Relaxed surfaces of PrRu2Si2 (I4/mmm)

Miller indices refer to the conventional cell with roughly a = 4.2 Å, c = 9.9 Å. A slab's termination, or an adsorbate's site, needn't be the most stable one. Unless it was free, the lattice is the bulk crystal's, which may come from another functional.

A (001) slab (6 Pr, 12 Ru and 12 Si atoms), relaxed in r2SCAN:
30
Lattice="5.9545 0 0 0 5.9545 0 0 0 30.3787" pbc="T T F"
Pr 0 0 8.134
Si 2.977 0 9.185
Si 0 2.977 9.185
Ru 1.509 1.509 10.259
Ru 4.445 1.509 10.259
Ru 1.509 4.446 10.259
Ru 4.445 4.446 10.259
Si 0 0 11.353
Si 2.977 2.977 11.409
Pr 2.977 0 12.712
Pr 0 2.977 12.717
Si 0 0 14.085
Si 2.977 2.977 14.099
Ru 1.489 1.489 15.189
Ru 4.465 1.489 15.189
Ru 1.489 4.466 15.189
Ru 4.465 4.466 15.189
Si 2.977 0 16.28
Si 0 2.977 16.293
Pr 0 0 17.662
Pr 2.977 2.977 17.667
Si 2.977 0 18.97
Si 0 2.977 19.026
Ru 1.509 1.468 20.12
Ru 4.445 1.468 20.12
Ru 1.509 4.486 20.12
Ru 4.445 4.486 20.12
Si 0 0 21.194
Si 2.977 2.977 21.194
Pr 0 2.977 22.244

A (001) slab (3 Pr, 6 Ru and 6 Si atoms), relaxed in r2SCAN with the first 5 atoms held:
15
Lattice="4.2104 0 0 0 4.2104 0 0 0 29.0059" pbc="T T F"
Si 2.105 2.105 12.72
Ru 2.105 0 13.817
Ru 0 2.105 13.817
Si 0 0 14.914
Pr 2.105 2.105 16.286
Si 0 0 7.918
Ru 2.105 0 8.885
Ru 0 2.105 8.885
Si 2.105 2.105 9.941
Pr 0 0 11.32
Si 0 0 17.642
Ru 2.105 0 18.778
Ru 0 2.105 18.778
Si 2.105 2.105 19.931
Pr 0 0 20.966
